Relaxed surfaces of LuNiSb (F-43m)

Miller indices refer to the conventional cell with roughly a = 6.2 Å. A slab's termination, or an adsorbate's site, needn't be the most stable one. Unless it was free, the lattice is the bulk crystal's, which may come from another functional.

A (100) slab (10 Lu, 10 Ni and 10 Sb atoms), relaxed in r2SCAN:
30
Lattice="6.2246 0 0 0 6.2246 0 0 0 30.8015" pbc="T T F"
Ni 1.556 4.668 8.024
Sb 3.122 0.01 9.115
Sb 6.215 3.103 9.115
Lu 6.169 0.055 9.218
Lu 3.168 3.057 9.218
Ni 1.556 1.556 10.764
Ni 4.668 4.668 10.764
Sb 6.219 0.006 12.296
Lu 0.008 3.12 12.277
Sb 3.118 3.106 12.296
Lu 3.104 6.216 12.277
Ni 4.668 1.556 13.838
Ni 1.556 4.668 13.844
Lu 0 0 15.401
Sb 3.113 0 15.401
Lu 3.112 3.112 15.401
Sb 6.224 3.112 15.401
Ni 1.556 1.556 16.957
Ni 4.668 4.668 16.964
Lu 3.104 0.008 18.525
Lu 0.008 3.104 18.525
Sb 3.118 3.118 18.506
Sb 6.219 6.219 18.506
Ni 4.668 1.556 20.038
Ni 1.556 4.668 20.038
Lu 3.168 3.168 21.583
Lu 6.169 6.169 21.583
Sb 6.215 3.122 21.686
Sb 3.122 6.215 21.686
Ni 1.556 1.556 22.778

A (100) slab (5 Lu, 5 Ni and 5 Sb atoms), relaxed in r2SCAN with the first 6 atoms held:
15
Lattice="4.4015 0 0 0 4.4015 0 0 0 29.2453" pbc="T T F"
Lu 0 0 12.288
Sb 2.201 2.201 12.288
Ni 0 2.201 13.845
Sb 0 0 15.401
Lu 2.201 2.201 15.401
Ni 2.201 0 16.957
Ni 0 2.201 7.941
Sb 0 0 9.078
Lu 2.201 2.201 9.241
Ni 2.201 0 10.77
Lu 0 0 18.519
Sb 2.201 2.201 18.502
Ni 0 2.201 20.038
Lu 2.201 2.201 21.584
Sb 0 0 21.663

A (110) slab (7 Lu, 7 Ni and 7 Sb atoms), relaxed in r2SCAN:
21
Lattice="4.4015 0 0 0 6.2246 0 0 0 28.4444" pbc="T T F"
Sb 0 3.101 7.516
Lu 0 6.22 7.652
Ni 2.201 1.578 7.798
Lu 2.201 3.11 9.803
Ni 0 4.716 9.831
Sb 2.201 6.203 9.811
Lu 0 0 12.022
Ni 2.201 1.543 12.026
Sb 0 3.11 12.02
Lu 2.201 3.099 14.222
Ni 0 4.667 14.222
Sb 2.201 6.21 14.222
Lu 0 0 16.423
Ni 2.201 1.543 16.418
Sb 0 3.11 16.425
Lu 2.201 3.11 18.641
Ni 0 4.716 18.613
Sb 2.201 6.203 18.633
Ni 2.201 1.578 20.647
Lu 0 6.22 20.793
Sb 0 3.101 20.929

A (111) slab (4 Lu, 4 Ni and 4 Sb atoms), relaxed in r2SCAN with the first 6 atoms held:
12
Lattice="4.4015 0 0 -2.2007 3.8118 0 0 0 27.8182" pbc="T T F"
Sb 2.201 1.271 11.214
Ni 0 0 12.112
Lu 0 2.541 13.011
Sb 0 0 14.808
Ni 0 2.541 15.706
Lu 2.201 1.271 16.604
Sb 0 2.541 7.768
Ni 2.201 1.271 8.487
Lu 0 0 9.396
Sb 0 2.541 18.413
Ni 2.201 1.271 19.287
Lu 0 0 20.244

A (331) slab (10 Lu, 10 Ni and 10 Sb atoms), relaxed in r2SCAN with the first 12 atoms held:
30
Lattice="4.4015 0 0 2.2007 9.5927 0 0 0 28.8062" pbc="T T F"
Sb 4.401 4.039 11.904
Ni 2.201 2.524 12.261
Lu 4.401 1.01 12.618
Sb 2.201 7.573 13.332
Ni 4.401 6.059 13.689
Lu 2.201 4.544 14.046
Sb 2.201 1.515 14.76
Ni 0 0 15.117
Lu 4.401 8.078 15.474
Sb 4.401 5.049 16.188
Ni 2.201 3.534 16.545
Lu 4.401 2.02 16.902
Sb 4.401 2.882 7.708
Ni 2.201 1.59 8.165
Lu 2.201 9.514 8.374
Sb 2.201 6.559 8.94
Ni 4.401 5.044 9.333
Lu 2.201 3.608 9.763
Sb 2.201 0.493 10.495
Ni 2.201 8.607 10.833
Lu 4.401 7.032 11.125
Sb 2.201 8.586 17.664
Ni 4.401 7.122 17.985
Lu 2.201 5.556 18.336
Sb 2.201 2.456 19.02
Ni 4.401 1.002 19.375
Lu 4.401 9.024 19.914
Ni 2.201 4.461 20.628
Sb 4.401 5.995 20.565
Lu 4.401 2.978 21.086

A (210) slab (20 Lu, 20 Ni and 20 Sb atoms), relaxed in r2SCAN:
60
Lattice="6.2246 0 0 0 13.9186 0 0 0 29.1586" pbc="T T F"
Ni 4.649 1.837 7.921
Sb 6.102 6.889 8.242
Sb 3.082 13.793 8.161
Lu 0.026 13.906 8.398
Lu 2.985 7.104 8.462
Ni 1.511 4.967 9.191
Ni 4.662 11.866 9.184
Sb 0.03 2.843 9.596
Lu 3.104 2.731 9.732
Lu 0.072 9.639 9.658
Sb 3.171 9.794 9.687
Ni 1.534 0.682 10.436
Ni 4.642 7.667 10.459
Sb 3.136 5.562 11.098
Lu 6.223 5.586 11.103
Sb 0.046 12.479 11.093
Lu 3.138 12.544 11.097
Ni 4.659 3.484 11.794
Ni 1.551 10.436 11.798
Lu 0.001 1.403 12.453
Sb 3.122 1.394 12.498
Sb 0.01 8.361 12.498
Lu 3.116 8.364 12.502
Ni 1.571 6.269 13.194
Ni 4.692 13.224 13.19
Sb 0.017 4.174 13.878
Lu 3.125 4.177 13.884
Lu 0.02 11.133 13.889
Sb 3.135 11.135 13.896
Ni 1.564 2.083 14.566
Ni 4.677 9.052 14.593
Sb 0.022 0 15.263
Lu 3.132 0.002 15.27
Lu 0.013 6.958 15.275
Sb 3.129 6.961 15.28
Ni 4.683 4.866 15.964
Ni 1.58 11.83 15.969
Lu 0.003 2.771 16.656
Sb 3.122 2.774 16.661
Sb 0.01 9.741 16.661
Lu 3.113 9.732 16.706
Ni 4.664 0.698 17.361
Ni 1.547 7.651 17.365
Lu 3.111 5.549 18.056
Sb 0.023 5.573 18.061
Lu 0.026 12.509 18.062
Sb 3.158 12.575 18.066
Ni 1.529 3.468 18.7
Ni 4.646 10.453 18.722
Lu 6.216 8.404 19.427
Sb 0.058 1.341 19.471
Lu 3.185 1.496 19.501
Sb 3.142 8.292 19.563
Ni 4.624 6.168 19.968
Ni 1.55 13.187 19.975
Lu 6.097 4.031 20.697
Lu 3.139 11.147 20.761
Sb 2.989 4.246 20.916
Sb 6.194 11.261 20.997
Ni 1.537 9.298 21.237
